Relaxed structures from a DFT study of the reaction O-HfCl3* + H2O → O-HfCl2(OH)* + HCl (co-reactant's ligand exchange; following O-H* + HfCl4 → O-HfCl3* + HCl; the grafted Hf is bonded to two O and one OH of the surface) on hydroxylated monoclinic ZrO2(001), with 7.5 bridging OH per nm²

They can include metastable forms and reference structures, such as a clean host or a free molecule. Learned potentials proposed many of the starting structures, and made any amorphous part.

A slab (Cl3H17HfO73Zr32), relaxed in r2SCAN+rVV10 with the first 36 atoms held:
126
Lattice="10.2553 0 0 0 10.4642 0 0 0 30" pbc="T T F"
H 3.344 1.965 6.001
H 8.471 1.965 6.001
H 3.344 7.197 6
H 8.47 7.197 6.002
O 3.894 1.322 6.456
O 9.021 1.323 6.457
O 3.894 6.554 6.456
O 9.021 6.554 6.456
H 0.603 0.282 6.557
H 5.73 0.278 6.562
H 0.602 5.511 6.561
H 5.73 5.51 6.561
O 4.349 3.903 6.783
O 9.478 3.904 6.783
O 4.349 9.136 6.783
O 9.477 9.136 6.783
O 1.222 0.825 7.076
O 6.349 0.824 7.078
O 1.222 6.057 7.077
O 6.349 6.056 7.077
Zr 3.026 5.014 7.702
Zr 8.153 5.014 7.702
Zr 3.026 10.246 7.702
Zr 8.154 10.246 7.702
Zr 5.121 2.435 7.93
Zr 10.249 2.435 7.93
Zr 5.122 7.667 7.93
Zr 10.249 7.667 7.93
O 1.74 3.493 8.247
O 6.868 3.492 8.246
O 1.74 8.725 8.247
O 6.868 8.724 8.246
O 3.649 1.244 9.036
O 8.777 1.244 9.037
O 3.649 6.476 9.036
O 8.777 6.476 9.036
O 9.199 3.924 9.343
O 4.067 9.155 9.334
O 9.198 9.154 9.333
O 4.065 3.923 9.351
O 0.866 1.633 9.837
O 5.992 1.64 9.832
O 0.866 6.863 9.839
O 5.988 6.869 9.844
Zr 2.49 2.804 10.249
Zr 7.62 2.804 10.239
Zr 2.495 8.033 10.236
Zr 7.626 8.029 10.237
Zr 4.757 0.23 10.666
Zr 9.884 0.222 10.667
Zr 4.764 5.455 10.683
Zr 9.897 5.453 10.68
O 1.317 4.279 11.016
O 6.444 4.285 10.996
O 1.297 9.498 11.002
O 6.438 9.515 10.979
O 3.185 1.342 11.628
O 8.318 1.341 11.62
O 3.185 6.575 11.646
O 8.325 6.566 11.631
O 8.792 3.884 11.934
O 3.651 9.124 11.905
O 8.781 9.108 11.911
O 3.66 3.891 11.964
O 0.407 0.939 12.543
O 5.538 0.946 12.533
O 0.424 6.169 12.566
O 5.538 6.165 12.558
Zr 2.105 4.996 12.916
Zr 7.225 4.989 12.896
Zr 2.089 10.235 12.87
Zr 7.216 10.228 12.856
Zr 4.354 2.412 13.329
Zr 9.482 2.422 13.301
Zr 9.459 7.635 13.305
Zr 4.331 7.658 13.288
O 0.908 3.541 13.689
O 6.027 3.536 13.675
O 0.843 8.812 13.724
O 5.979 8.811 13.665
O 2.761 1.293 14.218
O 7.921 1.289 14.204
O 7.896 6.529 14.228
O 2.754 6.538 14.278
O 8.367 3.987 14.538
O 3.187 9.211 14.479
O 8.325 9.213 14.478
O 3.243 3.993 14.615
O 5.059 6.99 15.226
O 5.126 1.672 15.259
O 10.233 1.708 15.278
O 10.177 6.983 15.302
Zr 6.888 2.718 15.581
Zr 1.659 2.798 15.616
Zr 1.67 8.013 15.573
Zr 6.833 8.028 15.575
Zr 3.8 0.212 15.846
Zr 8.954 0.181 15.851
Zr 3.897 5.506 15.917
Zr 8.898 5.459 15.954
O 5.581 4.253 16.347
O 0.481 4.379 16.418
O 0.53 9.646 16.441
O 5.616 9.632 16.437
O 7.359 6.489 16.731
O 7.613 1.256 16.769
O 2.559 1.397 16.789
O 2.3 6.416 16.851
H 6.245 10.205 16.914
H 6.164 4.691 16.987
O 2.959 9.032 17.022
O 8.108 9.057 17.03
O 8.01 3.866 17.106
H 1.111 10.121 17.057
O 2.932 3.947 17.269
H 3.517 8.455 17.554
H 8.625 8.451 17.574
H 3.373 3.202 17.697
H 8.531 3.316 17.705
O 4.84 6.434 17.858
H 5.818 6.466 17.892
Hf 1.363 5.071 18.139
Cl 9.736 6.559 18.503
H 4.451 6.222 18.732
Cl 0.473 3.093 19.215
Cl 2.803 5.715 20.008

A slab (Cl3H17HfO73Zr32), relaxed in r2SCAN+rVV10 with the first 36 atoms held:
126
Lattice="10.2553 0 0 0 10.4642 0 0 0 30" pbc="T T F"
H 3.344 1.965 6.001
H 8.471 1.965 6.001
H 3.344 7.197 6
H 8.47 7.197 6.002
O 3.894 1.322 6.456
O 9.021 1.323 6.457
O 3.894 6.554 6.456
O 9.021 6.554 6.456
H 0.603 0.282 6.557
H 5.73 0.278 6.562
H 0.602 5.511 6.561
H 5.73 5.51 6.561
O 4.349 3.903 6.783
O 9.478 3.904 6.783
O 4.349 9.136 6.783
O 9.477 9.136 6.783
O 1.222 0.825 7.076
O 6.349 0.824 7.078
O 1.222 6.057 7.077
O 6.349 6.056 7.077
Zr 3.026 5.014 7.702
Zr 8.153 5.014 7.702
Zr 3.026 10.246 7.702
Zr 8.154 10.246 7.702
Zr 5.121 2.435 7.93
Zr 10.249 2.435 7.93
Zr 5.122 7.667 7.93
Zr 10.249 7.667 7.93
O 1.74 3.493 8.247
O 6.868 3.492 8.246
O 1.74 8.725 8.247
O 6.868 8.724 8.246
O 3.649 1.244 9.036
O 8.777 1.244 9.037
O 3.649 6.476 9.036
O 8.777 6.476 9.036
O 4.069 3.924 9.344
O 9.195 3.922 9.34
O 4.072 9.157 9.335
O 9.196 9.156 9.339
O 0.862 1.637 9.841
O 5.99 1.642 9.844
O 0.865 6.866 9.833
O 5.987 6.873 9.85
Zr 2.498 2.796 10.241
Zr 7.621 2.805 10.245
Zr 2.496 8.032 10.233
Zr 7.622 8.037 10.243
Zr 4.767 0.223 10.675
Zr 9.883 0.225 10.674
Zr 4.763 5.452 10.681
Zr 9.887 5.457 10.669
O 1.311 4.276 10.993
O 6.442 4.283 11.002
O 1.309 9.516 10.986
O 6.446 9.519 10.998
O 3.192 1.335 11.628
O 8.312 1.341 11.636
O 3.192 6.574 11.625
O 8.316 6.569 11.627
O 3.653 3.879 11.941
O 8.787 3.882 11.932
O 3.661 9.118 11.907
O 8.787 9.114 11.927
O 0.416 6.167 12.534
O 0.4 0.933 12.559
O 5.536 0.925 12.57
O 5.528 6.154 12.576
Zr 2.082 4.988 12.87
Zr 7.231 4.997 12.901
Zr 2.088 10.23 12.865
Zr 7.237 10.23 12.897
Zr 4.348 2.404 13.323
Zr 9.459 2.418 13.316
Zr 9.459 7.637 13.304
Zr 4.355 7.672 13.283
O 0.874 3.559 13.691
O 5.998 3.562 13.695
O 0.89 8.759 13.667
O 6.024 8.774 13.67
O 2.745 1.285 14.22
O 7.896 1.31 14.244
O 2.788 6.514 14.217
O 7.908 6.539 14.221
O 8.351 3.999 14.532
O 3.213 9.21 14.48
O 8.362 9.231 14.532
O 3.216 3.966 14.55
O 10.249 6.913 15.249
O 10.196 1.739 15.299
O 5.047 1.763 15.31
O 5.047 7.013 15.302
Zr 1.712 7.995 15.524
Zr 1.642 2.793 15.614
Zr 6.842 2.765 15.614
Zr 6.849 8.023 15.61
Zr 3.903 5.435 15.786
Zr 3.763 0.23 15.863
Zr 8.963 5.441 15.94
Zr 8.926 0.235 15.953
O 0.523 9.574 16.272
O 5.646 4.439 16.405
O 5.589 9.666 16.392
O 0.55 4.371 16.486
O 7.437 6.461 16.709
O 7.412 1.238 16.77
O 2.505 1.411 16.805
H 6.286 5.087 16.793
O 2.444 6.43 16.807
H 6.217 10.312 16.785
O 2.9 9.062 17.035
O 8.097 3.825 17.074
O 8.06 9.068 17.091
H 0.972 9.91 17.062
O 3.014 3.953 17.214
H 8.587 8.452 17.614
H 3.494 3.246 17.662
H 8.574 3.304 17.725
H 3.387 8.515 17.658
O 9.721 0.731 18.121
Hf 1.521 5.152 18.147
H 0.054 1.458 18.413
Cl 9.87 6.618 18.467
H 8.93 0.799 18.669
Cl 0.722 3.227 19.446
Cl 3.023 5.906 19.854

A slab (Cl3H17HfO73Zr32), relaxed in r2SCAN+rVV10 with the first 36 atoms held:
126
Lattice="10.2553 0 0 0 10.4642 0 0 0 30" pbc="T T F"
H 3.344 1.965 6.001
H 8.471 1.965 6.001
H 3.344 7.197 6
H 8.47 7.197 6.002
O 3.894 1.322 6.456
O 9.021 1.323 6.457
O 3.894 6.554 6.456
O 9.021 6.554 6.456
H 0.603 0.282 6.557
H 5.73 0.278 6.562
H 0.602 5.511 6.561
H 5.73 5.51 6.561
O 4.349 3.903 6.783
O 9.478 3.904 6.783
O 4.349 9.136 6.783
O 9.477 9.136 6.783
O 1.222 0.825 7.076
O 6.349 0.824 7.078
O 1.222 6.057 7.077
O 6.349 6.056 7.077
Zr 3.026 5.014 7.702
Zr 8.153 5.014 7.702
Zr 3.026 10.246 7.702
Zr 8.154 10.246 7.702
Zr 5.121 2.435 7.93
Zr 10.249 2.435 7.93
Zr 5.122 7.667 7.93
Zr 10.249 7.667 7.93
O 1.74 3.493 8.247
O 6.868 3.492 8.246
O 1.74 8.725 8.247
O 6.868 8.724 8.246
O 3.649 1.244 9.036
O 8.777 1.244 9.037
O 3.649 6.476 9.036
O 8.777 6.476 9.036
O 4.069 3.924 9.344
O 9.194 3.923 9.342
O 4.072 9.157 9.335
O 9.196 9.155 9.339
O 0.863 1.637 9.839
O 5.989 1.643 9.845
O 0.864 6.866 9.835
O 5.986 6.873 9.85
Zr 2.497 2.797 10.24
Zr 7.621 2.805 10.246
Zr 2.496 8.032 10.232
Zr 7.621 8.037 10.243
Zr 4.767 0.223 10.675
Zr 9.884 0.225 10.673
Zr 4.764 5.452 10.681
Zr 9.885 5.458 10.671
O 1.311 4.279 10.993
O 6.444 4.285 11.002
O 1.308 9.513 10.986
O 6.446 9.52 10.996
O 3.192 1.337 11.627
O 8.311 1.34 11.637
O 3.193 6.574 11.625
O 8.315 6.571 11.628
O 3.653 3.88 11.94
O 8.785 3.884 11.938
O 3.66 9.118 11.907
O 8.788 9.116 11.926
O 0.414 6.17 12.539
O 0.403 0.933 12.551
O 5.532 0.922 12.573
O 5.529 6.149 12.577
Zr 2.08 4.988 12.87
Zr 7.233 4.995 12.903
Zr 2.088 10.23 12.864
Zr 7.236 10.229 12.898
Zr 4.345 2.405 13.32
Zr 9.46 2.41 13.315
Zr 9.459 7.643 13.305
Zr 4.352 7.669 13.282
O 0.874 3.556 13.685
O 6.008 3.557 13.692
O 0.886 8.768 13.673
O 6.026 8.765 13.665
O 2.747 1.283 14.215
O 7.891 1.309 14.246
O 2.78 6.517 14.216
O 7.914 6.532 14.222
O 3.213 3.965 14.545
O 3.211 9.21 14.481
O 8.358 9.232 14.527
O 8.366 3.986 14.554
O 10.202 1.722 15.278
O 5.039 1.773 15.309
O 10.238 6.933 15.261
O 5.045 7.006 15.297
Zr 1.707 8.002 15.532
Zr 1.636 2.79 15.608
Zr 6.834 2.765 15.611
Zr 6.847 8.016 15.605
Zr 3.89 5.436 15.786
Zr 3.766 0.23 15.859
Zr 8.972 5.44 15.937
Zr 8.921 0.234 15.958
O 0.516 9.581 16.306
O 5.639 4.449 16.403
O 5.589 9.663 16.373
O 0.567 4.375 16.471
H 6.295 5.153 16.674
O 7.411 6.43 16.703
O 7.372 1.214 16.763
O 2.505 1.411 16.802
O 2.429 6.432 16.803
H 6.222 10.322 16.75
O 2.904 9.067 17.034
O 8.125 3.793 17.056
O 8.062 9.042 17.067
H 1.005 9.948 17.057
O 3.026 3.957 17.215
H 3.483 3.228 17.652
H 3.367 8.526 17.681
H 8.56 8.472 17.663
H 7.879 3.889 17.98
O 9.627 0.855 18.092
Hf 1.525 5.137 18.151
H 8.794 1.24 18.399
H 0.062 1.495 18.357
Cl 9.802 6.517 18.48
Cl 0.89 3.202 19.482
Cl 2.996 6.038 19.822

A slab (Cl3H17HfO73Zr32), relaxed in r2SCAN+rVV10 with the first 36 atoms held:
126
Lattice="10.2553 0 0 0 10.4642 0 0 0 30" pbc="T T F"
H 3.344 1.965 6.001
H 8.471 1.965 6.001
H 3.344 7.197 6
H 8.47 7.197 6.002
O 3.894 1.322 6.456
O 9.021 1.323 6.457
O 3.894 6.554 6.456
O 9.021 6.554 6.456
H 0.603 0.282 6.557
H 5.73 0.278 6.562
H 0.602 5.511 6.561
H 5.73 5.51 6.561
O 4.349 3.903 6.783
O 9.478 3.904 6.783
O 4.349 9.136 6.783
O 9.477 9.136 6.783
O 1.222 0.825 7.076
O 6.349 0.824 7.078
O 1.222 6.057 7.077
O 6.349 6.056 7.077
Zr 3.026 5.014 7.702
Zr 8.153 5.014 7.702
Zr 3.026 10.246 7.702
Zr 8.154 10.246 7.702
Zr 5.121 2.435 7.93
Zr 10.249 2.435 7.93
Zr 5.122 7.667 7.93
Zr 10.249 7.667 7.93
O 1.74 3.493 8.247
O 6.868 3.492 8.246
O 1.74 8.725 8.247
O 6.868 8.724 8.246
O 3.649 1.244 9.036
O 8.777 1.244 9.037
O 3.649 6.476 9.036
O 8.777 6.476 9.036
O 9.199 3.924 9.343
O 4.067 9.155 9.334
O 9.198 9.154 9.333
O 4.065 3.923 9.351
O 0.866 1.633 9.837
O 5.992 1.64 9.832
O 0.866 6.863 9.839
O 5.989 6.869 9.843
Zr 2.491 2.803 10.249
Zr 7.62 2.803 10.239
Zr 2.495 8.033 10.236
Zr 7.626 8.029 10.237
Zr 4.757 0.23 10.666
Zr 9.884 0.222 10.668
Zr 4.764 5.455 10.683
Zr 9.897 5.453 10.68
O 1.317 4.279 11.017
O 6.444 4.285 10.996
O 1.297 9.498 11.002
O 6.438 9.515 10.979
O 3.185 1.342 11.628
O 8.319 1.341 11.62
O 3.186 6.575 11.646
O 8.326 6.566 11.631
O 8.793 3.884 11.934
O 3.65 9.124 11.906
O 8.781 9.108 11.911
O 3.66 3.891 11.965
O 0.408 0.94 12.543
O 5.539 0.946 12.531
O 0.424 6.169 12.565
O 5.539 6.165 12.558
Zr 2.105 4.996 12.917
Zr 7.225 4.989 12.896
Zr 2.089 10.234 12.871
Zr 7.216 10.228 12.856
Zr 4.354 2.411 13.329
Zr 9.482 2.422 13.301
Zr 9.458 7.635 13.305
Zr 4.331 7.657 13.289
O 0.908 3.542 13.69
O 6.026 3.537 13.675
O 0.842 8.812 13.724
O 5.978 8.811 13.666
O 2.762 1.293 14.218
O 7.922 1.288 14.203
O 7.896 6.528 14.228
O 2.755 6.537 14.278
O 8.366 3.986 14.539
O 3.186 9.21 14.48
O 8.325 9.212 14.479
O 3.243 3.992 14.616
O 5.059 6.99 15.226
O 5.128 1.669 15.256
O 10.234 1.708 15.279
O 10.177 6.982 15.301
Zr 6.889 2.717 15.58
Zr 1.658 2.799 15.618
Zr 1.67 8.013 15.573
Zr 6.833 8.029 15.576
Zr 3.8 0.213 15.847
Zr 8.954 0.181 15.851
Zr 3.897 5.506 15.918
Zr 8.897 5.459 15.954
O 5.579 4.249 16.347
O 0.479 4.38 16.42
O 0.529 9.644 16.442
O 5.615 9.63 16.44
O 7.36 6.491 16.732
O 7.615 1.257 16.769
O 2.563 1.401 16.79
O 2.301 6.417 16.851
H 6.244 10.2 16.919
H 6.159 4.673 16.999
O 2.956 9.034 17.023
O 8.107 9.059 17.031
O 8.007 3.867 17.108
H 1.11 10.113 17.063
O 2.931 3.949 17.272
H 3.512 8.458 17.56
H 8.624 8.453 17.575
H 3.369 3.2 17.696
H 8.528 3.318 17.707
O 4.844 6.427 17.858
H 5.823 6.464 17.888
Hf 1.362 5.073 18.141
Cl 9.734 6.559 18.503
H 4.458 6.222 18.735
Cl 0.476 3.095 19.218
Cl 2.794 5.73 20.011

A slab (Cl2H16HfO73Zr32), relaxed in r2SCAN+rVV10 with the first 36 atoms held:
124
Lattice="10.2553 0 0 0 10.4642 0 0 0 30" pbc="T T F"
H 3.344 1.965 6.001
H 8.471 1.965 6.001
H 3.344 7.197 6
H 8.47 7.197 6.002
O 3.894 1.322 6.456
O 9.021 1.323 6.457
O 3.894 6.554 6.456
O 9.021 6.554 6.456
H 0.603 0.282 6.557
H 5.73 0.278 6.562
H 0.602 5.511 6.561
H 5.73 5.51 6.561
O 4.349 3.903 6.783
O 9.478 3.904 6.783
O 4.349 9.136 6.783
O 9.477 9.136 6.783
O 1.222 0.825 7.076
O 6.349 0.824 7.078
O 1.222 6.057 7.077
O 6.349 6.056 7.077
Zr 3.026 5.014 7.702
Zr 8.153 5.014 7.702
Zr 3.026 10.246 7.702
Zr 8.154 10.246 7.702
Zr 5.121 2.435 7.93
Zr 10.249 2.435 7.93
Zr 5.122 7.667 7.93
Zr 10.249 7.667 7.93
O 1.74 3.493 8.247
O 6.868 3.492 8.246
O 1.74 8.725 8.247
O 6.868 8.724 8.246
O 3.649 1.244 9.036
O 8.777 1.244 9.037
O 3.649 6.476 9.036
O 8.777 6.476 9.036
O 4.07 3.925 9.347
O 9.196 3.925 9.34
O 4.069 9.156 9.335
O 9.196 9.154 9.335
O 0.863 1.639 9.841
O 5.989 1.641 9.841
O 0.861 6.871 9.84
O 5.987 6.87 9.85
Zr 2.495 2.801 10.242
Zr 7.62 2.806 10.242
Zr 2.497 8.031 10.236
Zr 7.625 8.032 10.24
Zr 4.759 0.225 10.669
Zr 9.885 0.222 10.671
Zr 4.765 5.453 10.687
Zr 9.888 5.456 10.672
O 1.322 4.293 10.987
O 6.443 4.285 11.005
O 1.309 9.509 10.99
O 6.438 9.513 10.989
O 3.19 1.338 11.623
O 8.312 1.341 11.628
O 3.188 6.573 11.637
O 8.318 6.568 11.632
O 3.66 3.883 11.948
O 8.793 3.884 11.926
O 3.656 9.116 11.912
O 8.783 9.111 11.915
O 0.399 0.925 12.547
O 5.534 0.93 12.555
O 0.412 6.16 12.558
O 5.527 6.154 12.585
Zr 2.085 4.985 12.881
Zr 7.238 4.996 12.905
Zr 2.093 10.239 12.866
Zr 7.217 10.22 12.873
Zr 4.365 2.415 13.322
Zr 9.462 2.417 13.3
Zr 9.462 7.642 13.308
Zr 4.337 7.663 13.297
O 0.914 3.503 13.639
O 6.022 3.553 13.691
O 0.866 8.806 13.702
O 5.99 8.783 13.678
O 2.783 1.285 14.215
O 7.895 1.294 14.22
O 2.755 6.522 14.246
O 7.907 6.535 14.234
O 8.371 3.983 14.527
O 3.201 9.217 14.49
O 8.328 9.211 14.49
O 3.232 3.969 14.568
O 5.106 1.749 15.306
O 10.226 1.692 15.275
O 5.022 7.011 15.319
O 10.214 7.001 15.276
Zr 1.651 2.775 15.594
Zr 6.884 2.775 15.615
Zr 1.695 8.032 15.559
Zr 6.83 8.005 15.613
Zr 3.853 5.446 15.828
Zr 3.824 0.233 15.853
Zr 8.924 0.192 15.858
Zr 8.965 5.469 15.961
O 0.566 4.383 16.3
O 5.628 4.434 16.378
O 0.503 9.632 16.433
O 5.653 9.678 16.421
O 7.404 6.475 16.741
O 7.579 1.267 16.778
O 2.571 1.412 16.793
H 6.262 5.084 16.773
O 2.379 6.453 16.837
H 6.277 10.281 16.871
O 2.958 9.069 17.005
H 1.108 10.142 16.996
O 8.082 3.849 17.084
O 8.122 9.05 17.057
O 2.97 3.997 17.275
H 8.723 8.429 17.481
H 3.383 3.225 17.684
H 8.578 3.3 17.703
H 3.232 8.622 17.809
O 9.82 6.148 17.953
Hf 1.335 5.143 18.092
H 9.148 6.258 18.632
Cl 0.529 3.136 19.187
Cl 2.304 6.207 20.004

A slab (Cl2H16HfO73Zr32), relaxed in r2SCAN+rVV10 with the first 36 atoms held:
124
Lattice="10.2553 0 0 0 10.4642 0 0 0 30" pbc="T T F"
H 3.344 1.965 6.001
H 8.471 1.965 6.001
H 3.344 7.197 6
H 8.47 7.197 6.002
O 3.894 1.322 6.456
O 9.021 1.323 6.457
O 3.894 6.554 6.456
O 9.021 6.554 6.456
H 0.603 0.282 6.557
H 5.73 0.278 6.562
H 0.602 5.511 6.561
H 5.73 5.51 6.561
O 4.349 3.903 6.783
O 9.478 3.904 6.783
O 4.349 9.136 6.783
O 9.477 9.136 6.783
O 1.222 0.825 7.076
O 6.349 0.824 7.078
O 1.222 6.057 7.077
O 6.349 6.056 7.077
Zr 3.026 5.014 7.702
Zr 8.153 5.014 7.702
Zr 3.026 10.246 7.702
Zr 8.154 10.246 7.702
Zr 5.121 2.435 7.93
Zr 10.249 2.435 7.93
Zr 5.122 7.667 7.93
Zr 10.249 7.667 7.93
O 1.74 3.493 8.247
O 6.868 3.492 8.246
O 1.74 8.725 8.247
O 6.868 8.724 8.246
O 3.649 1.244 9.036
O 8.777 1.244 9.037
O 3.649 6.476 9.036
O 8.777 6.476 9.036
O 4.072 3.925 9.345
O 9.195 3.925 9.341
O 4.07 9.154 9.332
O 9.196 9.154 9.335
O 0.861 1.645 9.845
O 5.989 1.642 9.837
O 0.857 6.875 9.846
O 5.988 6.871 9.852
Zr 2.497 2.804 10.244
Zr 7.617 2.809 10.24
Zr 2.497 8.031 10.233
Zr 7.626 8.032 10.241
Zr 4.759 0.223 10.665
Zr 9.887 0.223 10.668
Zr 4.765 5.452 10.686
Zr 9.89 5.455 10.677
O 1.326 4.3 10.982
O 6.447 4.293 11.005
O 1.314 9.518 10.978
O 6.441 9.512 10.985
O 3.19 1.337 11.625
O 8.31 1.343 11.62
O 3.191 6.573 11.635
O 8.314 6.571 11.652
O 3.663 3.882 11.943
O 8.788 3.887 11.928
O 3.657 9.114 11.909
O 8.787 9.112 11.916
O 5.539 0.926 12.537
O 0.386 0.913 12.556
O 0.406 6.148 12.563
O 5.531 6.158 12.592
Zr 2.093 4.985 12.887
Zr 7.236 5 12.91
Zr 2.083 10.229 12.864
Zr 7.232 10.239 12.862
Zr 4.362 2.398 13.316
Zr 9.455 2.421 13.298
Zr 9.467 7.639 13.316
Zr 4.321 7.656 13.292
O 0.914 3.5 13.627
O 6.033 3.535 13.666
O 0.883 8.77 13.674
O 5.993 8.8 13.683
O 2.76 1.276 14.212
O 7.906 1.287 14.208
O 2.777 6.511 14.239
O 7.894 6.542 14.296
O 8.372 4 14.53
O 3.202 9.205 14.486
O 8.338 9.216 14.494
O 3.231 3.946 14.554
O 5.108 1.699 15.263
O 10.208 1.735 15.281
O 5.041 7.032 15.312
O 10.227 6.984 15.261
Zr 1.658 2.781 15.581
Zr 6.817 2.852 15.644
Zr 1.723 7.999 15.561
Zr 6.795 8.062 15.551
Zr 3.802 0.23 15.846
Zr 8.919 0.232 15.84
Zr 3.959 5.372 15.837
Zr 9.017 5.442 15.953
O 0.569 4.414 16.264
O 5.608 4.382 16.303
O 0.538 9.663 16.339
O 5.64 9.698 16.428
H 6.279 10.393 16.713
O 7.543 1.257 16.775
O 2.574 1.429 16.791
O 2.436 6.44 16.846
H 6.653 5.706 16.882
O 7.299 6.454 16.851
H 1.118 10.151 16.945
O 8.143 8.985 16.968
O 2.951 9.071 17.018
O 8.124 3.866 17.078
O 2.97 3.983 17.277
H 3.328 3.17 17.661
H 8.598 3.362 17.75
H 3.284 8.579 17.773
O 9.841 6.12 17.905
H 7.875 9.036 17.89
Hf 1.37 5.16 18.073
H 9.262 6.575 18.519
Cl 0.548 3.091 19.089
Cl 2.188 6.22 20.05
